Relaxed point defects in NaNbO2 (P63/mmc)

Each is one defect in a periodic cell, named by the atoms that it adds and removes. Nearby atoms may have rearranged, and its site needn't be the most stable one. Unless it was free, the lattice is the bulk crystal's, which may come from another functional.

Nb in place of one O atom (Na24Nb25O47, charge -1, atomic moments summing to 1.6 μB), loosely relaxed in r2SCAN:
96
Lattice="8.871 5.1217 0 0 10.2434 0 0 0 11.5066" pbc="T T T"
Na 5.926 5.15 0.042
Na 3.038 5.239 0.013
Na 1.479 7.666 0.029
Na 4.402 7.712 0.014
Na 8.839 10.239 0.043
Na 2.929 10.252 0.018
Na 5.874 10.251 0.015
Na 7.341 12.703 0.019
Na 4.464 12.804 0.011
Nb 0.451 1.579 1.079
O 4.424 4.261 1.541
O 1.526 4.354 1.544
O 2.947 6.852 1.55
O 5.885 11.935 1.544
O 2.902 1.703 1.563
O 5.852 6.836 1.554
O 1.457 9.416 1.603
O 4.413 9.394 1.557
O 7.359 9.414 1.559
O 8.858 11.952 1.55
O 7.349 14.426 1.566
Nb 2.951 3.432 2.887
Nb 1.474 5.987 2.891
Nb 4.426 5.975 2.884
Nb 7.404 5.962 2.884
Nb 2.953 8.521 2.907
Nb 5.902 8.531 2.89
Nb 8.854 8.557 2.926
Nb 4.427 11.094 2.896
Nb 7.372 11.093 2.889
Nb 5.894 13.642 2.889
Nb 8.844 13.635 2.913
Nb 1.5 11.038 3.115
O 1.527 4.284 4.227
O 4.433 4.276 4.202
O 2.959 6.819 4.222
O 5.871 6.857 4.217
O 4.426 9.39 4.226
O 7.309 9.411 4.239
O 5.901 11.943 4.219
O 8.854 11.923 4.22
O 7.375 14.454 4.237
O 3.023 1.782 4.27
O 8.84 6.839 4.315
O 1.454 9.251 4.301
Na 4.465 2.581 5.741
Na 2.98 5.123 5.724
Na 5.931 5.142 5.698
Na 4.424 7.696 5.731
Na 7.361 7.693 5.734
Na 2.952 10.238 5.745
Na 8.858 10.212 5.703
Na 5.887 10.251 5.74
Na 7.398 12.778 5.728
Na 1.484 2.583 5.755
Na 1.474 7.626 5.756
Na 8.848 15.338 5.755
O 0.001 3.413 7.29
O 2.98 3.42 7.271
O 1.489 5.967 7.273
O 4.45 5.994 7.272
O 7.402 5.98 7.288
O 0.012 8.52 7.285
O 2.955 8.542 7.296
O 5.905 8.547 7.292
O 1.483 11.097 7.305
O 4.433 11.097 7.292
O 7.393 11.083 7.282
O 5.936 13.654 7.268
Nb 0.007 1.709 8.616
Nb 1.499 4.276 8.576
Nb 4.477 4.285 8.57
Nb 0.01 6.802 8.59
Nb 2.966 6.832 8.605
Nb 5.922 6.835 8.595
Nb 1.485 9.386 8.614
Nb 4.429 9.396 8.612
Nb 7.395 9.389 8.602
Nb 5.923 11.947 8.603
Nb 2.972 11.956 8.603
Nb 7.403 14.499 8.583
O 0.007 3.435 9.917
O 3.07 3.471 9.855
O 1.492 5.954 9.929
O 4.458 5.985 9.917
O 7.379 5.962 9.901
O 0.006 8.448 9.887
O 2.949 8.535 9.942
O 5.887 8.554 9.917
O 4.435 11.109 9.936
O 7.396 11.081 9.926
O 5.938 13.665 9.921
O 1.468 0.876 9.961
Na 1.737 3.059 11.271
Na 8.613 14.975 11.345
Na 7.181 7.775 11.452

Nb in place of one O atom (Na24Nb25O47, charge -3), loosely relaxed in r2SCAN:
96
Lattice="8.871 5.1217 0 0 10.2434 0 0 0 11.5066" pbc="T T T"
Na 4.465 2.601 0.048
Na 1.571 2.65 0.015
Na 0 5.04 0.042
Na 3.002 5.131 0.033
Na 4.405 7.727 0.05
Na 7.3 7.778 0.014
Na 5.87 10.253 0.033
Na 5.992 5.191 0.089
Na 2.878 10.321 0.094
O 1.438 9.186 1.319
O 7.426 14.298 1.327
O 4.46 4.332 1.548
Nb 8.855 5.964 1.458
O 0 6.788 1.527
O 2.965 6.847 1.535
O 5.901 11.966 1.529
O 3.014 1.797 1.648
O 1.527 4.326 1.559
O 7.341 9.448 1.561
O 4.408 9.453 1.551
O 5.858 6.921 1.654
Nb 5.963 3.477 2.85
Nb -0.001 8.556 2.794
Nb 3 3.493 2.931
Nb 1.475 6.003 2.878
Nb 4.412 6.041 2.914
Nb 2.905 8.599 2.85
Nb 5.871 8.614 2.935
Nb 8.868 8.558 2.871
Nb 7.391 11.126 2.877
Nb 4.46 11.165 2.913
Nb 1.523 1.041 3.159
Nb 7.343 6.171 3.17
O 1.528 4.347 4.246
O 4.487 4.338 4.232
O 2.908 6.883 4.211
O 1.429 9.36 4.232
O 4.382 9.46 4.229
O 7.34 9.476 4.249
O 5.962 12.007 4.215
O 8.87 11.961 4.197
O 7.439 14.483 4.229
O 3.182 1.872 4.35
O 5.684 6.992 4.357
O 0 1.863 4.459
Na 0.002 5.103 5.681
Na 8.87 5.123 5.734
Na 2.996 5.156 5.714
Na 5.929 5.171 5.706
Na 1.451 7.673 5.691
Na 2.939 10.297 5.701
Na 5.874 10.278 5.715
Na 7.419 12.794 5.692
Na 1.555 2.645 5.759
Na 4.545 2.639 5.758
Na 4.323 7.76 5.761
Na 7.32 7.772 5.763
O 8.869 13.612 7.23
O 0.002 3.401 7.282
O 2.988 3.41 7.299
O 1.497 5.927 7.259
O 4.438 5.962 7.292
O 7.381 5.965 7.259
O 2.951 8.52 7.273
O 5.884 8.531 7.298
O 7.375 11.047 7.26
O 1.49 11.087 7.258
O 4.434 11.084 7.291
O 5.919 13.643 7.276
Nb 0.004 6.754 8.54
Nb 1.488 9.352 8.549
Nb 7.391 14.473 8.549
Nb 0.003 1.686 8.576
Nb 1.49 4.233 8.599
Nb 4.452 4.252 8.617
Nb 2.963 6.803 8.603
Nb 5.916 6.808 8.601
Nb 4.424 9.373 8.617
Nb 7.392 9.351 8.6
Nb 2.962 11.928 8.601
Nb 5.916 11.922 8.603
O 0.002 8.372 9.795
O 0.002 3.385 9.907
O 2.975 3.398 9.934
O 1.473 5.925 9.906
O 7.391 5.937 9.866
O 4.45 5.966 9.945
O 2.932 8.519 9.916
O 5.899 8.519 9.936
O 7.402 11.044 9.906
O 1.485 11.061 9.867
O 4.424 11.086 9.943
O 5.941 13.64 9.914
Na 0.008 9.908 11.012
Na 1.49 7.535 11.459
Na 7.384 12.658 11.458

Nb in place of one O atom (Na24Nb25O47, charge -2, atomic moments summing to 0.9 μB), loosely relaxed in r2SCAN:
96
Lattice="8.871 5.1217 0 0 10.2434 0 0 0 11.5066" pbc="T T T"
Na 3.017 5.179 0.003
Na 5.959 5.165 0.036
Na 1.458 7.675 0.047
Na 4.409 7.701 0.021
Na 7.313 7.708 0.015
Na 5.861 10.248 0.035
Na 8.816 10.195 0.049
Na 2.93 10.269 0.041
Na 7.392 12.764 0.027
O 3.156 1.864 1.288
Nb 0.907 1.806 1.419
O 1.493 4.221 1.442
O 4.447 4.285 1.528
O 2.916 6.816 1.527
O 5.841 6.832 1.549
O 5.91 11.94 1.535
O 8.836 11.916 1.544
O 4.371 9.375 1.55
O 7.313 9.408 1.592
O 7.363 14.453 1.574
O 1.415 9.386 1.673
Nb 2.964 3.373 2.816
Nb 4.361 11.105 2.847
Nb 5.89 3.404 2.88
Nb 1.442 5.918 2.858
Nb 4.407 5.958 2.869
Nb 7.382 5.976 2.877
Nb 2.91 8.488 2.913
Nb 5.851 8.526 2.894
Nb 7.335 11.087 2.894
Nb 8.822 13.593 2.939
Nb 8.768 8.529 2.985
Nb 1.355 10.952 3.339
O 1.516 4.228 4.203
O 4.422 4.262 4.19
O 2.934 6.759 4.205
O 5.834 6.84 4.212
O 4.381 9.387 4.215
O 5.859 11.947 4.202
O 8.835 11.868 4.224
O 2.994 1.777 4.274
O 7.221 9.433 4.277
O 7.343 14.437 4.253
O 8.725 6.866 4.433
O 1.454 9.078 4.365
Na 4.457 2.588 5.711
Na 2.971 5.098 5.695
Na 5.92 5.143 5.686
Na 4.39 7.693 5.711
Na 2.946 10.215 5.748
Na 8.839 10.19 5.695
Na 5.84 10.275 5.734
Na 7.391 12.763 5.718
Na 1.472 2.588 5.761
Na 1.465 7.546 5.783
Na 7.281 7.716 5.763
Na 8.816 15.302 5.776
O 2.991 3.437 7.243
O 1.487 5.976 7.28
O 4.457 6.017 7.264
O 7.399 5.991 7.289
O 0.018 8.525 7.3
O 2.96 8.542 7.304
O 5.894 8.564 7.299
O 8.865 8.552 7.272
O 1.486 11.099 7.281
O 4.446 11.106 7.279
O 7.402 11.101 7.282
O 5.959 13.672 7.256
Nb 4.498 4.306 8.544
Nb 0.012 1.723 8.593
Nb 1.503 4.292 8.553
Nb 0.014 6.83 8.615
Nb 2.973 6.841 8.613
Nb 5.933 6.851 8.605
Nb 1.492 9.402 8.617
Nb 4.437 9.405 8.621
Nb 7.4 9.405 8.599
Nb 2.985 11.964 8.57
Nb 5.939 11.964 8.596
Nb 7.42 14.523 8.594
O 3.1 3.495 9.807
O 1.494 0.887 9.92
O 5.957 3.449 9.9
O 0.002 3.457 9.873
O 1.496 5.959 9.928
O 4.464 5.987 9.915
O 7.402 5.988 9.907
O 0.011 8.52 9.932
O 5.916 8.559 9.936
O 4.447 11.127 9.914
O 7.397 11.099 9.934
O 2.954 8.549 9.951
Na 1.702 2.893 11.04
Na 4.582 12.875 11.431
Na 8.756 15.194 11.451

O in place of one Na atom (Na23Nb24O49, charge -1), loosely relaxed in r2SCAN:
96
Lattice="8.871 5.1217 0 0 10.2434 0 0 0 11.5066" pbc="T T T"
Na 4.413 2.565 0.002
Na 0.002 5.117 0.01
Na 2.996 5.116 0.004
Na 4.456 7.671 0.004
Na 5.874 10.235 0.005
Na 1.498 7.697 0.089
Na 7.356 12.789 0.093
O 1.478 4.255 1.549
O 7.39 9.375 1.547
O 4.452 4.256 1.561
O 2.963 6.821 1.57
O 5.927 6.806 1.56
O 8.867 6.821 1.617
O 4.415 9.378 1.558
O 2.941 11.932 1.561
O 5.9 11.942 1.572
O 8.867 11.93 1.596
O 1.507 9.368 1.69
O 7.359 14.486 1.696
Nb 2.949 3.404 2.878
Nb 1.477 5.961 2.891
Nb 4.441 5.96 2.883
Nb 7.393 5.962 2.912
Nb 2.963 8.525 2.918
Nb 5.914 8.527 2.876
Nb 8.867 8.531 2.888
Nb 1.469 11.085 2.909
Nb 4.422 11.083 2.884
Nb 7.384 11.081 2.893
Nb 5.898 13.646 2.922
Nb 8.866 13.653 2.922
O 2.953 1.706 4.215
O 1.478 4.264 4.213
O 4.415 4.26 4.222
O 2.967 6.809 4.22
O 5.911 6.829 4.215
O 8.868 6.838 4.229
O 4.448 9.382 4.218
O 7.387 9.384 4.213
O 5.896 11.929 4.222
O 8.867 11.933 4.226
O 1.485 9.38 4.252
O 7.38 14.502 4.256
Na 1.477 2.586 5.739
Na 4.419 2.566 5.745
Na 2.947 5.133 5.746
Na 5.889 5.136 5.74
Na 8.868 5.137 5.739
Na 1.48 7.679 5.743
Na 4.439 7.692 5.741
Na 7.386 7.708 5.739
Na 2.971 10.256 5.739
Na 5.911 10.254 5.745
Na 8.866 10.253 5.743
Na 7.379 12.799 5.747
O 1.491 0.901 7.241
O 7.37 6.025 7.239
O 5.884 3.433 7.273
O 2.953 3.453 7.292
O 1.473 5.99 7.294
O 4.413 6.002 7.288
O 2.973 8.555 7.273
O 5.905 8.578 7.29
O 8.867 8.58 7.286
O 4.444 11.121 7.291
O 7.384 11.11 7.295
O 8.866 13.672 7.251
Nb 7.364 4.32 8.543
Nb 1.498 9.441 8.548
Nb 2.96 1.742 8.594
Nb 1.478 4.293 8.623
Nb 4.429 4.296 8.617
Nb 2.947 6.857 8.618
Nb 5.901 6.868 8.589
Nb 8.869 6.859 8.578
Nb 4.431 9.415 8.618
Nb 7.386 9.411 8.623
Nb 5.912 11.978 8.619
Nb 8.867 11.958 8.604
O 1.489 0.895 9.834
O 7.37 6.021 9.826
O 8.86 13.772 9.795
O 2.946 3.432 9.939
O 5.924 3.447 9.915
O 1.466 6.012 9.948
O 4.442 6.001 9.931
O 8.868 8.549 9.934
O 2.935 8.567 9.919
O 5.914 8.553 9.939
O 4.417 11.12 9.938
O 7.394 11.129 9.947
O 8.837 14.268 11.183
Na 1.406 2.442 11.505
Na 6.241 5.075 11.5
Na 7.46 7.571 11.504
Na 2.688 10.212 11.504

O in place of one Na atom (Na23Nb24O49, charge -3), loosely relaxed in r2SCAN:
96
Lattice="8.871 5.1217 0 0 10.2434 0 0 0 11.5066" pbc="T T T"
Na 5.933 5.137 0.022
Na 7.463 7.617 0.032
Na 1.472 7.763 0.035
Na 4.383 12.768 0.004
Na 7.428 12.815 0.025
O 1.474 4.257 1.553
O 4.434 4.259 1.579
O 2.959 6.825 1.56
O 5.914 6.822 1.579
O 8.864 6.834 1.63
O 1.479 9.378 1.63
O 4.425 9.385 1.553
O 7.393 9.389 1.559
O 2.936 11.936 1.567
O 5.909 11.95 1.581
O 8.867 11.95 1.582
O 7.347 14.483 1.731
Nb 1.462 0.844 2.899
Nb 2.945 3.407 2.883
Nb 5.899 3.405 2.934
Nb 1.474 5.971 2.884
Nb 4.435 5.968 2.892
Nb 7.388 5.962 2.918
Nb 2.952 8.532 2.895
Nb 5.912 8.533 2.883
Nb 8.866 8.536 2.895
Nb 4.424 11.087 2.884
Nb 7.386 11.094 2.893
Nb 8.858 13.66 2.919
O 1.48 4.268 4.207
O 4.417 4.263 4.223
O 2.957 6.82 4.208
O 5.91 6.828 4.22
O 8.87 6.831 4.231
O 1.482 9.385 4.233
O 4.439 9.384 4.207
O 7.388 9.389 4.209
O 2.954 11.945 4.207
O 5.903 11.934 4.222
O 8.87 11.943 4.221
O 7.385 14.505 4.268
Na 1.498 2.56 5.762
Na 0.002 5.126 5.75
Na 2.979 5.113 5.756
Na 5.948 5.101 5.839
Na 1.479 7.687 5.775
Na 4.443 7.674 5.75
Na 7.399 7.675 5.774
Na 2.971 10.252 5.763
Na 5.921 10.263 5.756
Na 4.454 12.812 5.779
Na 7.395 12.839 5.841
Na 8.862 15.355 5.833
O 0.027 3.434 7.231
O 1.52 5.948 7.216
O 2.99 8.543 7.232
O 5.912 8.579 7.218
O 2.988 3.415 7.259
O 4.44 5.971 7.252
O 7.415 5.978 7.323
O 0.015 8.549 7.325
O 1.506 11.106 7.264
O 4.452 11.117 7.256
O 7.398 11.099 7.254
O 5.916 13.653 7.31
Nb 0.023 1.755 8.594
Nb 1.513 4.263 8.585
Nb 4.469 4.268 8.622
Nb 0.057 6.783 8.56
Nb 2.987 6.825 8.583
Nb 5.905 6.893 8.556
Nb 1.53 9.374 8.597
Nb 4.451 9.415 8.586
Nb 7.408 9.413 8.584
Nb 2.976 11.957 8.595
Nb 5.934 11.966 8.623
Nb 7.504 14.57 9.005
O 7.337 6.4 9.818
O 0.335 8.264 9.831
O 2.947 3.408 9.941
O 0.032 3.453 9.924
O 1.527 5.934 9.919
O 4.443 5.999 9.941
O 3.008 8.538 9.926
O 5.905 8.59 9.917
O 1.52 11.116 9.88
O 4.424 11.083 9.946
O 7.42 11.088 9.943
O 5.74 13.55 9.986
O 7.795 4.506 10.815
Na 1.389 2.431 11.467
Na 0.025 5.135 11.458
Na 2.966 5.104 11.464
Na 4.462 7.692 11.458
Na 2.81 10.228 11.468
Na 5.912 10.257 11.465

O in place of one Na atom (Na23Nb24O49, charge -2, atomic moments summing to 0.8 μB), loosely relaxed in r2SCAN:
96
Lattice="8.871 5.1217 0 0 10.2434 0 0 0 11.5066" pbc="T T T"
Na 7.461 7.608 0.04
Na 1.454 7.77 0.041
Na 4.383 12.768 0.016
Na 5.913 5.136 0.059
Na 7.412 12.793 0.058
O 4.423 9.385 1.55
O 1.473 4.255 1.55
O 4.432 4.256 1.579
O 2.958 6.825 1.556
O 5.913 6.824 1.578
O 8.862 6.83 1.628
O 1.476 9.377 1.627
O 7.393 9.387 1.555
O 2.936 11.934 1.565
O 5.906 11.947 1.579
O 8.869 11.948 1.579
O 7.348 14.483 1.729
Nb 2.944 3.405 2.884
Nb 1.474 5.971 2.883
Nb 4.434 5.969 2.893
Nb 7.387 5.961 2.92
Nb 2.951 8.531 2.894
Nb 5.911 8.533 2.882
Nb 8.866 8.533 2.894
Nb 1.462 11.084 2.899
Nb 4.423 11.087 2.884
Nb 7.388 11.094 2.893
Nb 5.9 13.648 2.935
Nb 8.858 13.658 2.92
O 0 1.707 4.233
O 1.479 4.267 4.209
O 4.418 4.262 4.227
O 0.001 6.821 4.224
O 2.958 6.819 4.21
O 5.91 6.83 4.223
O 1.482 9.384 4.235
O 4.438 9.384 4.209
O 7.388 9.39 4.211
O 2.954 11.944 4.211
O 5.904 11.933 4.226
O 7.385 14.504 4.27
Na 0.003 5.127 5.739
Na 2.98 5.116 5.747
Na 4.444 7.677 5.739
Na 5.923 10.262 5.746
Na 1.5 2.562 5.75
Na 5.946 5.105 5.819
Na 1.492 7.684 5.756
Na 7.406 7.685 5.755
Na 2.974 10.254 5.75
Na 4.458 12.813 5.768
Na 7.398 12.836 5.819
Na 8.861 15.354 5.817
O 0.03 3.44 7.241
O 1.526 5.948 7.228
O 2.995 8.544 7.241
O 5.917 8.585 7.227
O 2.992 3.418 7.268
O 4.458 5.966 7.268
O 7.407 6 7.327
O 0.03 8.531 7.33
O 1.503 11.106 7.266
O 4.457 11.118 7.27
O 7.399 11.116 7.268
O 5.927 13.661 7.357
Nb 0.025 1.762 8.584
Nb 1.514 4.262 8.586
Nb 4.452 4.256 8.625
Nb 0.078 6.783 8.554
Nb 2.995 6.824 8.586
Nb 5.916 6.916 8.552
Nb 1.537 9.376 8.587
Nb 4.453 9.413 8.586
Nb 7.41 9.419 8.585
Nb 2.972 11.957 8.594
Nb 5.916 11.963 8.625
Nb 7.518 14.582 9.019
O 7.343 6.382 9.802
O 0.327 8.281 9.808
O 2.946 3.411 9.934
O 0.033 3.451 9.911
O 1.526 5.94 9.908
O 4.458 5.995 9.932
O 3.006 8.541 9.913
O 5.91 8.588 9.907
O 1.517 11.116 9.872
O 4.428 11.082 9.932
O 7.423 11.1 9.933
O 5.727 13.545 9.961
O 7.744 4.47 10.814
Na 1.39 2.433 11.484
Na 0.022 5.129 11.471
Na 2.961 5.11 11.481
Na 4.456 7.693 11.471
Na 2.807 10.227 11.484
Na 5.911 10.247 11.48

O in place of one Nb atom (Na24Nb23O49, charge -1), loosely relaxed in r2SCAN:
96
Lattice="8.871 5.1217 0 0 10.2434 0 0 0 11.5066" pbc="T T T"
Na 3.017 10.209 0.02
Na 5.825 5.056 0.06
Na 0.012 5.23 0.061
O 2.967 6.824 1.544
O 5.923 11.946 1.543
O 0.004 1.705 1.551
O 4.416 4.247 1.555
O 1.484 4.266 1.559
O 5.928 6.819 1.555
O 0.009 6.857 1.555
O 1.49 9.394 1.553
O 4.457 9.378 1.553
O 7.408 9.383 1.555
O 2.96 11.94 1.552
O 7.398 14.508 1.558
Nb 0.003 3.411 2.874
Nb 2.95 3.403 2.875
Nb 1.486 5.98 2.874
Nb 4.44 5.969 2.874
Nb 7.396 5.974 2.874
Nb 0.006 8.549 2.875
Nb 2.969 8.531 2.874
Nb 5.935 8.522 2.874
Nb 1.482 11.096 2.875
Nb 4.446 11.09 2.874
Nb 7.399 11.098 2.874
Nb 5.915 13.65 2.874
O 0.004 1.705 4.197
O 4.418 4.248 4.193
O 1.484 4.266 4.19
O 2.967 6.824 4.204
O 5.93 6.819 4.195
O 0.009 6.856 4.193
O 1.49 9.394 4.196
O 4.458 9.377 4.195
O 7.408 9.382 4.194
O 2.96 11.94 4.196
O 5.923 11.946 4.204
O 7.397 14.509 4.191
Na 5.829 5.059 5.691
Na 0.013 5.227 5.69
Na 3.015 10.21 5.727
Na 0.013 0.043 5.827
Na 1.446 2.527 5.829
Na 2.917 5.091 5.772
Na 4.491 7.646 5.762
Na 1.503 7.731 5.756
Na 5.973 10.214 5.762
Na 4.405 12.76 5.757
Na 7.399 12.854 5.772
Na 7.515 7.613 5.991
O 0.188 3.763 7.212
O 7.185 5.638 7.213
O 2.907 3.34 7.335
O 4.412 5.927 7.309
O 1.518 6.083 7.318
O 3.014 8.525 7.316
O 5.912 8.538 7.274
O 0.04 8.616 7.334
O 1.653 10.996 7.295
O 4.473 11.052 7.314
O 7.423 11.14 7.309
O 5.841 13.568 7.319
Nb 4.375 4.212 8.626
Nb 7.266 4.25 8.627
Nb 1.43 4.388 8.628
Nb 5.979 6.724 8.63
Nb 3.006 6.84 8.627
Nb 0.02 6.91 8.627
Nb 4.52 9.342 8.628
Nb 1.587 9.419 8.628
Nb 7.516 9.386 8.631
Nb 2.987 11.841 8.628
Nb 5.929 11.899 8.627
O 7.755 7.474 8.651
O 2.908 3.341 9.919
O 4.413 5.927 9.944
O 1.52 6.085 9.935
O 3.014 8.525 9.938
O 0.04 8.615 9.92
O 4.473 11.054 9.939
O 7.423 11.14 9.944
O 5.84 13.566 9.933
O 0.197 3.771 10.048
O 7.182 5.627 10.047
O 5.902 8.543 9.987
O 1.653 10.996 9.96
Na 7.529 7.607 11.233
Na 0.013 0.038 11.438
Na 1.452 2.529 11.437
Na 2.916 5.091 11.482
Na 4.492 7.646 11.495
Na 1.503 7.731 11.498
Na 5.973 10.213 11.495
Na 4.406 12.76 11.498
Na 7.398 12.854 11.481

O in place of one Nb atom (Na24Nb23O49, charge -3, atomic moments summing to 1.7 μB), loosely relaxed in r2SCAN:
96
Lattice="8.871 5.1217 0 0 10.2434 0 0 0 11.5066" pbc="T T T"
Na 5.798 5.056 0.041
Na 3.073 10.178 0.042
O 0 1.702 1.559
O 4.406 4.248 1.562
O 1.473 4.264 1.558
O 7.388 4.27 1.563
O 0 6.84 1.559
O 2.955 6.826 1.552
O 5.911 6.82 1.566
O 1.481 9.392 1.563
O 4.464 9.37 1.562
O 7.399 9.386 1.559
O 2.959 11.942 1.565
O 5.915 11.947 1.551
Nb 2.941 3.402 2.877
Nb 1.473 5.976 2.877
Nb 4.425 5.968 2.877
Nb 7.393 5.968 2.877
Nb 2.957 8.532 2.877
Nb 5.927 8.522 2.877
Nb 8.87 8.531 2.877
Nb 1.475 11.09 2.877
Nb 4.44 11.09 2.877
Nb 7.394 11.099 2.877
Nb 5.909 13.653 2.877
Nb 8.869 13.67 2.877
O 0 1.701 4.194
O 4.407 4.248 4.192
O 1.473 4.264 4.195
O 7.389 4.27 4.191
O 0 6.84 4.195
O 2.955 6.826 4.202
O 5.911 6.819 4.188
O 1.482 9.392 4.191
O 4.464 9.37 4.191
O 7.399 9.386 4.194
O 2.959 11.942 4.188
O 5.916 11.947 4.202
Na 5.798 5.056 5.712
Na 3.073 10.178 5.712
Na 2.898 5.114 5.792
Na 0 5.181 5.765
Na 4.478 7.643 5.8
Na 1.478 7.74 5.791
Na 5.974 10.235 5.791
Na 4.393 12.765 5.8
Na 7.393 12.863 5.792
Na 1.442 2.542 5.871
Na 7.429 7.664 5.869
Na 0 0.177 6.085
O 7.004 5.939 7.177
O 1.867 11.06 7.18
O 2.932 3.422 7.3
O 5.868 3.409 7.302
O -0.001 3.572 7.257
O 1.459 6.018 7.297
O 4.336 5.964 7.304
O 0.001 8.523 7.267
O 3.002 8.531 7.3
O 5.938 8.544 7.298
O 4.538 11.082 7.302
O 7.411 11.139 7.3
O 0 0.415 8.63
Nb 1.417 4.271 8.63
Nb 4.382 4.259 8.63
Nb 7.329 4.382 8.63
Nb 2.927 6.847 8.63
Nb 5.875 6.797 8.63
Nb 0 6.898 8.63
Nb 4.489 9.377 8.63
Nb 7.453 9.389 8.63
Nb 1.543 9.503 8.63
Nb 3.001 11.915 8.63
Nb 5.945 11.967 8.63
O 2.932 3.422 9.96
O 5.867 3.409 9.958
O -0.001 3.572 10.003
O 1.459 6.018 9.963
O 4.336 5.964 9.955
O 0 8.523 9.993
O 3.002 8.531 9.96
O 5.938 8.544 9.962
O 4.537 11.082 9.957
O 7.411 11.139 9.959
O 7.004 5.939 10.083
O 1.867 11.06 10.08
Na 0 0.178 11.174
Na 1.442 2.543 11.389
Na 7.428 7.664 11.391
Na 2.898 5.114 11.468
Na -0.001 5.182 11.495
Na 4.478 7.643 11.46
Na 1.477 7.74 11.469
Na 5.973 10.235 11.469
Na 4.392 12.765 11.459
Na 7.393 12.863 11.468

O in place of one Nb atom (Na24Nb23O49, charge -5), loosely relaxed in r2SCAN:
96
Lattice="8.871 5.1217 0 0 10.2434 0 0 0 11.5066" pbc="T T T"
Na 5.792 5.057 0.043
Na 3.079 10.179 0.04
O 0.003 1.697 1.542
O 4.401 4.242 1.548
O 1.47 4.263 1.543
O 7.394 4.268 1.543
O 0.006 6.843 1.539
O 2.952 6.827 1.535
O 1.488 9.389 1.547
O 7.397 9.392 1.545
O 5.922 11.951 1.536
O 5.903 6.822 1.554
O 4.467 9.374 1.552
O 2.965 11.937 1.552
Nb 2.928 3.397 2.877
Nb 5.905 3.419 2.876
Nb 1.464 5.979 2.876
Nb 4.41 5.968 2.876
Nb 7.384 5.97 2.876
Nb 2.956 8.534 2.877
Nb 5.921 8.529 2.878
Nb 8.859 8.528 2.876
Nb 1.474 11.089 2.877
Nb 4.442 11.1 2.878
Nb 7.394 11.111 2.876
Nb 8.869 13.676 2.876
O 0.004 1.696 4.21
O 4.401 4.246 4.206
O 1.469 4.26 4.211
O 7.398 4.271 4.209
O 0.004 6.842 4.213
O 2.951 6.828 4.218
O 5.906 6.821 4.2
O 1.492 9.387 4.206
O 4.469 9.371 4.203
O 7.399 9.389 4.209
O 2.967 11.936 4.202
O 5.921 11.953 4.217
Na 5.793 5.06 5.711
Na 3.079 10.18 5.714
Na 2.895 5.115 5.792
Na 0 5.167 5.774
Na 4.475 7.646 5.799
Na 1.478 7.739 5.794
Na 5.977 10.237 5.792
Na 4.4 12.768 5.799
Na 7.395 12.864 5.795
Na 1.442 2.534 5.89
Na 7.431 7.657 5.886
Na 8.869 5.274 6.045
O 7.016 5.93 7.162
O 1.854 11.044 7.164
O 2.96 3.432 7.285
O 5.872 3.409 7.3
O 1.463 6.019 7.283
O 4.339 5.974 7.289
O 0.002 8.524 7.268
O 3 8.531 7.298
O 5.918 8.555 7.287
O 8.87 8.664 7.264
O 4.534 11.093 7.288
O 7.409 11.143 7.285
Nb 1.428 4.249 8.63
Nb 4.39 4.275 8.63
Nb 7.325 4.395 8.631
O 8.869 5.54 8.637
Nb 2.927 6.841 8.63
Nb 5.888 6.826 8.63
Nb 0.002 6.882 8.63
Nb 4.482 9.398 8.629
Nb 7.448 9.374 8.63
Nb 1.547 9.513 8.631
Nb 2.975 11.95 8.631
Nb 5.941 11.96 8.63
O 2.96 3.432 9.975
O 5.872 3.41 9.959
O 1.464 6.017 9.975
O 4.338 5.973 9.97
O 0.002 8.519 9.995
O 3 8.531 9.961
O 5.917 8.557 9.972
O 8.868 8.663 9.996
O 4.532 11.095 9.97
O 7.409 11.143 9.974
O 7.012 5.932 10.101
O 1.855 11.048 10.097
Na 8.869 5.276 11.209
Na 1.441 2.535 11.371
Na 7.429 7.659 11.374
Na 2.896 5.113 11.469
Na 0 5.168 11.485
Na 4.475 7.645 11.459
Na 1.48 7.738 11.466
Na 5.976 10.239 11.467
Na 4.399 12.766 11.461
Na 7.396 12.861 11.466
